Relaxed structures: amorphous Al76La16Ti8 oxide

A learned potential made each cell by melting and quenching, and DFT then relaxed it at 0 K.

A cell of the glass, with its volume free (Al30La6O60Ti3), relaxed in r2SCAN+rVV10:
99
Lattice="10.6247 0 0 0 10.6247 0 0 0 10.6247" pbc="T T T"
O 1.586 3.617 0.058
Al 0.019 4.414 0.237
Al 8.971 1.791 0.316
Al 3.278 4.038 0.472
La 5.452 9.731 0.541
O 0.045 1.363 0.591
O 3.619 5.86 0.58
O 6.699 4.977 0.665
O 9.238 3.569 1.024
La 1.591 7.741 1.029
O 7.58 1.175 1.121
Al 5.363 6.013 1.175
O 0.34 5.7 1.35
O 6.075 7.585 1.567
O 0.357 9.729 1.714
Al 3.463 1.446 1.762
Al 7.888 4.386 1.772
O 3.728 3.29 2.006
O 2.926 10.286 2.021
O 5.103 0.929 2.13
Al 6.648 1.606 2.469
O 6.833 3.33 2.721
O 8.383 5.883 2.664
O 8.266 8.804 2.691
Al 7.275 7.364 2.832
Al 1.173 0.35 2.854
Al 10.202 5.878 2.93
O 3.136 7.626 2.868
O 5.114 5.533 2.979
O 2.151 1.801 3.06
O 0.134 7.516 3.121
Ti 9.904 9.099 3.224
Al 3.269 9.265 3.457
O 10.113 0.47 3.593
Al 3.035 3.233 3.706
Al 3.642 6.229 3.777
Al 5.917 4.228 3.9
O 2.486 4.91 3.882
O 7.105 0.745 3.973
O 1.703 9.755 4.143
O 10.521 4.813 4.259
O 8.867 2.845 4.361
O 4.737 9.328 4.437
Al 8.8 1.162 4.546
O 6.7 7.354 4.487
O 4.674 3.202 4.581
Al 5.921 10.514 4.973
O 7.077 4.689 5.107
O 9.901 9.053 5.175
Al 1.324 4.598 5.316
O 4.034 6.775 5.394
Ti 9.063 4.139 5.54
O 2.415 3.04 5.586
Al 7.41 6.291 5.678
Al 0.908 9.674 5.716
Al 5.374 7.989 5.792
O 4.95 0.858 6.066
O 9.071 6.093 6.068
O 6.773 9.394 6.071
O 8.629 0.615 6.202
Al 8.563 9.472 6.229
O 1.605 5.951 6.325
Ti 4.36 2.502 6.366
O 1.277 0.533 6.502
O 0.157 3.583 6.515
Al 2.867 7.128 6.81
O 1.678 8.517 6.763
Al 1.419 2.209 6.946
O 6.407 6.85 6.968
O 8.386 3.632 7.201
O 4.327 8.321 7.279
O 5.544 2.939 7.641
O 9.141 8.878 7.71
O 3.113 2.049 7.831
La 10.548 6.783 7.859
La 7.305 0.789 8.248
Al 9.814 3.311 8.237
La 3.029 10.053 8.166
O 0.586 2.264 8.559
O 2.501 6.676 8.574
Al 6.554 7.557 8.57
La 6.896 4.582 8.994
O 8.135 6.934 9.124
Al 4.29 2.198 9.22
O 10.101 4.774 9.218
O 5.183 0.677 9.252
O 6.86 9.143 9.267
O 8.518 2.486 9.357
Al 8.714 8.698 9.429
O 5.474 6.552 9.517
Al 3.796 6.903 9.66
O 1.416 10.569 9.683
O 4.564 3.764 9.902
O 8.955 10.478 9.952
Al 1.385 1.785 10.092
O 10.373 8.353 10.132
O 3.638 8.544 10.292
O 3.14 1.658 10.611
Al 10.589 10.172 10.579

A cell of the glass, with its volume free (Al29La7O60Ti3), relaxed in r2SCAN+rVV10:
99
Lattice="10.5058 0 0 0 10.5058 0 0 0 10.5058" pbc="T T T"
La 5.737 1.818 0
O 0.51 8.153 0.053
Al 1.151 9.915 0.375
Al 8.413 10.067 0.612
O 7.849 3.465 0.716
Al 9.709 7.209 0.653
O 4.184 3.786 0.791
O 8.289 8.27 0.771
La 0.142 2.594 0.992
O 10.012 10.47 1.124
O 7.257 0.08 1.848
O 1.784 4.83 1.826
La 4.582 6.202 1.828
O 2.18 10.014 1.846
O 4.699 1.011 2.012
O 6.956 5.906 1.956
Al 7.287 7.612 2.079
O 5.695 8.363 2.056
O 2.209 2.232 2.212
Al 3.063 3.701 2.215
O 10.231 6.639 2.189
Al 7.642 4.277 2.279
O 2.689 7.308 2.605
Al 1.334 6.222 2.73
Al 3.021 0.81 2.774
Ti 5.696 10.089 2.756
O 9.485 2.095 2.856
O 9.101 4.619 3.276
Al 2.344 8.891 3.259
O 6.622 3.471 3.419
O 3.9 4.524 3.54
O 8.242 7.764 3.508
O 0.615 8.88 3.678
O 3.867 9.914 3.707
La 9.308 10.399 3.682
Al 9.363 6.332 3.76
Al 9.69 3.121 4.261
O 6.553 9.964 4.371
O 0.774 6.304 4.506
O 2.276 1.003 4.607
O 0.84 3.642 4.706
O 5.078 6.835 4.772
Al 6.9 3.156 5.062
Al 4.491 5.178 5.054
O 2.49 8.561 5.228
O 10.075 1.537 5.299
Al 0.694 8.105 5.296
O 8.87 6.31 5.466
Al 3.315 10.35 5.535
Al 1.282 2.097 5.604
Al 1.577 4.967 5.647
O 7.119 1.581 5.696
O 8.561 3.641 5.678
La 7.176 7.896 5.709
O 9.575 9.008 5.704
Al 6.002 0.224 5.928
O 3.074 5.9 5.936
Al 3.867 7.627 5.941
O 5.613 4.02 6.03
O 4.573 1.308 6.097
O 4.729 9.304 6.203
O 2.712 3.376 6.27
Al 9.189 5.046 6.551
Ti 4.165 2.807 7.132
O 0.387 4.85 7.058
O 0.728 7.709 7.082
O 7.09 9.995 7.135
O 2.591 0.022 7.202
O 5.999 6.384 7.218
La 8.726 1.479 7.441
Al 9.845 8.763 7.419
O 0.909 2.059 7.453
Al 6.313 4.622 7.793
O 8.124 5.17 7.903
O 3.737 7.77 7.87
O 8.495 7.952 8.1
O 4.515 4.635 8.215
O 10.251 10.256 8.163
Al 0.678 3.579 8.319
Al 3.64 9.584 8.309
Al 1.337 0.498 8.407
O 6.892 3.059 8.563
Ti 5.047 6.647 8.795
Al 6.621 9.594 8.775
O 3.845 2.423 8.886
La 1.678 6.92 9.012
O 9.655 3.268 9.142
Al 7.774 6.714 9.061
O 5.044 10.325 9.051
O 1.813 4.345 9.369
O 6.288 7.937 9.367
O 2.264 9.452 9.422
Al 8.152 4.193 9.618
O 6.513 5.467 9.584
O 7.661 0.189 9.681
Al 3.539 4.156 9.664
O 1.194 1.107 10.065
O 9.072 5.953 10.101
O 3.741 6.141 10.068

A cell of the glass, with its volume free (Al30La6O60Ti3), relaxed in r2SCAN+rVV10:
99
Lattice="10.4919 0 0 0 10.4919 0 0 0 10.4919" pbc="T T T"
Al 8.058 0.58 0.213
Al 6.23 3.032 0.186
Al 2.419 4.951 0.176
Al 5.387 6.574 0.244
O 7.26 6.467 0.339
O 6.451 1.285 0.483
O 1.223 6.228 0.482
O 3.826 5.804 0.735
O 3.787 10.428 0.736
O 7.919 9.417 0.78
Al 0.221 2.369 1.043
O 1.874 3.455 0.967
O 9.041 1.573 1.313
O 1.215 0.954 1.385
Al 5.189 0.614 1.538
O 6.616 4.205 1.466
O 9.506 5.034 1.672
Al 10.331 6.886 1.652
O 0.477 8.557 1.748
La 2.801 7.802 1.843
Al 7.762 5.686 1.942
O 5.494 7.089 2.137
O 4.798 2.261 2.243
Al 0.691 10.111 2.419
O 8.717 7.159 2.486
O 0 2.916 2.784
O 5.669 10.067 2.803
La 2.565 2.237 3.094
Ti 5.815 3.582 3.109
O 0.995 6.266 3.107
La 7.884 9.077 3.142
Al 9.105 1.876 3.163
O 2.266 9.867 3.198
Al 0.097 4.664 3.274
O 7.491 2.588 3.415
O 9.784 0.171 3.495
O 7.04 5.461 3.586
O 4.443 4.765 3.784
Ti 5.343 6.665 3.862
O 1.734 4.134 4.057
O 3.488 7.14 4.07
Ti 2.389 5.749 4.615
Al 5.444 10.006 4.564
O 9.542 4.844 4.72
O 5.963 8.262 4.65
O 6.969 0.387 4.885
O 5.542 2.892 4.905
Al 2.295 10.032 4.928
O 1.406 1.172 5.001
O 3.96 0.303 5.062
O 9.228 1.972 5.159
Al 7.206 2.204 5.175
Al 7.839 5.556 5.214
O 0.637 9.264 5.329
Al 10.133 0.306 5.519
O 5.866 5.836 5.696
Al 4.891 4.311 5.777
Al 9.576 3.58 6.022
O 7.683 3.948 5.999
O 1.524 6.535 6.123
O 3.252 4.874 6.203
O 8.277 6.918 6.267
O 8.766 9.754 6.368
Al 1.534 2.048 6.521
O 2.823 9.179 6.522
O 0.853 3.665 6.601
Al 1.325 8.24 6.58
Al 7.213 0.045 6.676
O 5.626 9.807 6.817
Al 3.952 0.12 6.957
O 7.086 1.715 6.967
O 0.233 1.047 7.223
O 3.053 1.73 7.236
Al 9.006 8.201 7.243
Al 1.758 5.058 7.347
O 5.42 3.769 7.401
La 5.827 7.458 7.409
Al 7.162 3.298 7.67
O 9.096 3.28 7.762
O 0.171 8.252 7.905
Al 9.706 1.749 8.475
O 0.584 5.795 8.486
O 7.788 8.191 8.53
O 3.917 10.459 8.687
Al 4.532 4.361 8.771
O 2.744 4.515 8.866
O 5.339 5.864 9.039
O 8.562 0.63 9.07
O 7.277 3.595 9.408
Al 0.8 7.365 9.461
La 2.74 1.707 9.71
La 9.35 4.838 9.692
O 0.14 2.55 9.765
O 2.286 8.335 9.797
Al 3.804 9.245 9.86
O 4.612 3.117 10.018
O 5.149 8.202 10.064
O 9.678 7.301 10.322
Al 8.049 7.992 10.264

A cell of the glass, with its volume free (Al30La6O60Ti3), relaxed in r2SCAN+rVV10:
99
Lattice="10.4846 0 0 0 10.4846 0 0 0 10.4846" pbc="T T T"
Ti 10.247 4.035 0.063
O 3.58 3.192 0.214
O 6.311 3.715 0.25
Al 1.655 9.306 0.242
O 3.141 8.184 0.444
O 9.208 5.619 0.5
O 7.496 1.025 0.791
Al 3.115 1.58 0.816
O 1.281 4.904 0.896
Al 7.644 2.804 0.979
Al 2.094 6.706 0.992
Al 6.062 0.1 1.334
O 3.486 5.712 1.56
O 5.951 6.884 1.627
O 4.537 0.978 1.749
O 9.521 3.25 1.688
O 8.643 7.985 1.691
La 10.205 0.839 1.871
O 1.941 2.291 1.944
Ti 9.824 6.659 1.898
O 1.588 9.883 1.93
Ti 2.653 4.036 2.022
O 1.023 7.106 2.405
Al 7.077 7.899 2.463
Al 4.487 6.7 2.59
O 6.528 9.534 2.612
O 7.389 2.982 2.804
Al 8.894 3.882 3.316
O 9.108 5.668 3.337
O 3.547 8.023 3.281
Al 4.276 1.503 3.448
O 4.08 3.273 3.384
Al 2.48 9.394 3.356
O 9.459 10.178 3.605
O 2.034 4.751 3.666
O 2.965 0.495 4.1
O 10.213 3.014 4.238
O 4.629 5.866 4.2
O 7.062 7.296 4.159
O 5.749 1.272 4.312
Al 6.833 2.682 4.52
O 1.412 8.939 4.723
Al 1.191 3.783 4.814
La 7.278 9.972 4.826
Al 4.14 4.215 4.943
O 7.846 4.183 4.891
Al 7.91 5.95 4.953
Al 10.397 9.751 5
La 2.1 6.796 5.261
Al 5.437 7.09 5.3
O 5.369 8.855 5.283
O 8.045 1.65 5.372
O 0.498 0.831 5.553
O 2.415 2.778 5.596
Al 9.687 2.026 5.652
Al 2.287 1.013 5.764
O 5.501 3.271 5.804
O 0.805 4.91 6.102
O 9.147 6.361 6.142
O 6.422 5.928 6.221
O 9.221 9.182 6.16
O 3.531 5.003 6.438
O 3.854 0.521 6.577
O 4.093 7.448 6.631
Al 4.673 9.291 6.83
O 9.845 3.101 7.037
Al 5.457 1.555 7.06
Al 6.457 4.304 7.054
Al 9.72 4.923 7.087
Al 9.451 7.782 7.149
O 6.17 10.371 7.277
O 0.7 7.581 7.398
O 1.715 1.064 7.769
O 6.774 2.53 7.777
O 8.058 4.627 7.849
La 2.096 3.723 7.946
Al 4.215 6.138 7.892
Al 8.463 2.766 8.228
O 9.177 1.09 8.322
O 5.226 4.642 8.413
O 3.845 9.351 8.431
Al 3.272 0.534 8.466
O 4.392 1.986 8.54
O 8.416 7.791 8.57
O 0.116 5.14 8.704
O 2.669 5.944 8.767
Al 1.072 6.678 8.826
Al 0.346 1.042 8.945
O 5.229 7.133 9.064
La 7.765 9.923 9.074
Al 5.015 3.334 9.652
O 0.719 2.598 9.753
La 7.129 5.991 9.847
O 8.654 3.181 9.933
Al 4.496 8.502 9.86
O 0.172 10.229 10.135
O 2.697 0.345 10.157
O 0.898 7.555 10.337
O 5.77 9.584 10.409

A cell of the glass, with its volume free (Al30La6O62Ti4), relaxed in r2SCAN+rVV10:
102
Lattice="10.71 0 0 0 10.71 0 0 0 10.71" pbc="T T T"
Al 4.205 7.18 0.098
O 9.472 2.903 0.319
Al 9.449 4.66 0.334
O 5.316 5.87 0.251
Al 4.339 10.133 0.425
Ti 7.13 8.916 0.524
O 7.565 4.639 0.625
O 2.142 2.205 0.659
O 2.633 6.726 0.847
O 4.973 8.53 0.837
Al 3.935 2.492 1.069
O 7.598 7.241 1.143
La 7.069 2.352 1.19
Al 1.746 8.251 1.279
O 4.391 0.816 1.535
O 2.696 9.662 1.664
Al 0.91 5.666 1.75
O 9.95 4.986 1.99
O 7.145 9.673 2.244
Al 1.386 2.769 2.276
O 4.698 3.536 2.253
O 0.647 7.374 2.318
O 1.873 4.424 2.519
La 6.397 5.716 2.551
Al 3.268 0.109 2.873
O 7.678 3.841 3.034
La 9.323 8.496 3.01
O 10.6 2.49 3.131
O 2.609 1.787 3.171
O 6.949 1.475 3.422
Al 9.462 3.924 3.437
Al 6.381 10.573 3.531
O 10.156 10.462 3.803
Al 4.103 3.912 3.883
O 4.396 5.681 3.939
O 4.668 10.243 3.872
O 7.543 7.154 4.142
O 9.798 5.301 4.469
O 2.301 10.479 4.493
Al 10.03 1.376 4.598
Al 7.157 2.963 4.58
O 8.952 2.751 4.905
O 5.343 3.065 4.874
Al 2.429 1.7 4.958
O 2.591 7.975 5.036
O 7.091 9.88 5.041
O 2.845 3.493 5.107
Al 3.944 6.762 5.212
O 9.964 7.762 5.239
Al 6.752 8.175 5.324
Ti 3.598 9.484 5.4
Al 8.54 6.194 5.479
O 5.038 8.103 5.471
O 7.38 4.73 5.588
La 0.867 5.93 5.648
O 0.844 1.654 5.739
La 0.377 9.595 5.967
O 9.394 0.43 6.149
O 3.689 1.127 6.111
Al 7.724 0.253 6.305
O 6.919 1.826 6.32
Al 5.158 2.144 6.452
O 3.276 5.872 6.492
O 7.538 7.463 6.682
Al 3.09 4.202 6.782
O 9.526 5.707 6.983
O 1.4 4.047 7.185
O 3.121 9.6 7.271
Al 0.815 2.434 7.365
O 4.479 3.424 7.505
La 8.14 3.798 7.477
O 7.323 10.082 7.81
Al 3.46 0.559 7.889
O 5.145 0.999 8.044
Al 7.725 8.39 8.139
O 10.051 2.507 8.238
O 0.991 6.711 8.231
O 0.765 9.732 8.265
O 2.069 1.616 8.379
Al 9.954 6.558 8.443
O 9.427 8.234 8.547
O 6.368 4.809 8.816
Al 2.223 8.966 8.902
Al 6.531 0.502 8.964
Al 4.805 4.031 9.175
O 3.237 4.851 9.316
O 3.3 7.626 9.339
O 7.774 1.63 9.435
O 6.808 7.775 9.479
O 8.962 5.62 9.566
Ti 1.994 6.064 9.642
Al 9.515 1.783 9.727
Al 10.31 9.46 9.674
O 3.077 10.495 9.77
Al 1.717 1.055 10.05
Ti 6.993 5.958 10.131
O 0.018 0.55 10.163
O 4.964 2.793 10.396
O 1.001 8.591 10.429
O 5.99 10.444 10.408
O 0.606 5.347 10.67
O 8.78 9.512 10.698

A cell of the glass, with its volume free (Al30La6O60Ti3), relaxed in r2SCAN+rVV10:
99
Lattice="10.5766 0 0 0 10.5766 0 0 0 10.5766" pbc="T T T"
Al 4.715 8.391 0.298
O 5.003 10.241 0.304
O 9.79 2.183 0.374
Al 4.458 3.654 0.578
O 3.398 5.23 0.992
O 3.327 2.302 1.141
O 7.222 0.546 1.274
Al 3.853 0.688 1.328
O 8.409 5.416 1.272
O 7.744 8.15 1.347
O 2.556 9.998 1.469
La 7.825 3.014 1.675
La 0.936 2.74 1.81
O 5.3 8.418 1.989
O 5.578 3.943 2.073
Al 6.087 10.124 2.237
Al 8.2 6.759 2.305
La 9.298 9.784 2.343
Al 2.945 5.981 2.5
O 2.044 7.454 2.726
O 4.719 0.512 2.837
O 10.514 0.938 2.927
O 9.757 3.679 2.923
O 9.675 7.455 2.907
Al 2.689 9.036 3.038
O 1.892 4.796 3.242
O 4.399 6.102 3.497
O 7 6.531 3.555
Al 5.464 7.568 3.564
Al 5.328 4.588 3.663
O 7.112 10.008 3.703
O 7.809 2.257 4.021
O 4.085 8.725 4.149
O 1.886 10.064 4.127
O 1.82 2.21 4.325
La 0.357 6.572 4.417
Al 9.32 3.053 4.482
Al 0.531 0.579 4.617
O 4.186 3.496 4.613
Al 2.414 3.817 4.601
Al 7.136 0.844 4.768
O 9.969 9.669 4.831
La 3.598 0.866 5.009
O 6.296 4.735 5.196
O 9.639 4.572 5.39
O 5.893 7.687 5.358
O 10.071 1.844 5.51
Al 7.09 6.37 5.504
O 5.819 1.587 5.726
O 8.564 7.457 5.775
O 1.767 4.924 5.853
O 2.475 7.361 5.951
Ti 4.21 8.119 5.966
Al 8.764 9.257 5.986
Al 5.372 3.479 6.143
O 7.747 0.118 6.321
O 1.277 0.388 6.434
O 3.849 9.658 6.81
Ti 0.081 4.45 6.913
Al 3.004 5.823 6.919
Al 0.251 1.698 7.134
O 3.995 4.306 7.055
Al 6.749 1.258 7.419
O 1.425 3.016 7.436
O 10.295 6.129 7.429
O 7.145 6.294 7.404
O 4.466 6.849 7.394
La 1.402 8.982 7.41
O 3.751 1.68 7.525
O 6.422 3.07 7.515
Al 8.801 7.027 7.627
O 9.452 8.832 7.646
O 9.664 3.165 7.756
Al 3.048 3.154 8.029
Al 4.049 0.15 8.244
O 2.135 6.094 8.415
O 5.76 0.199 8.484
Al 5.743 6.326 8.525
O 10.164 0.837 8.55
O 7.675 1.59 9.015
Al 9.575 9.882 9.142
Al 6.625 3.511 9.205
O 2.711 10.087 9.158
Al 9.247 2.358 9.297
O 5.598 4.92 9.54
O 8.679 6.889 9.465
O 2.993 3.812 9.653
O 8.294 3.968 9.724
O 5.905 7.689 9.743
O 7.964 9.697 9.774
Al 6.579 0.587 10.115
Ti 2.191 5.458 10.067
O 0.328 9.153 10.072
Al 7.583 8.052 10.23
Al 9.217 5.382 10.319
O 5.754 2.471 10.404
O 0.431 5.164 10.48
Al 2.019 9.211 10.529
O 3.082 7.781 10.561
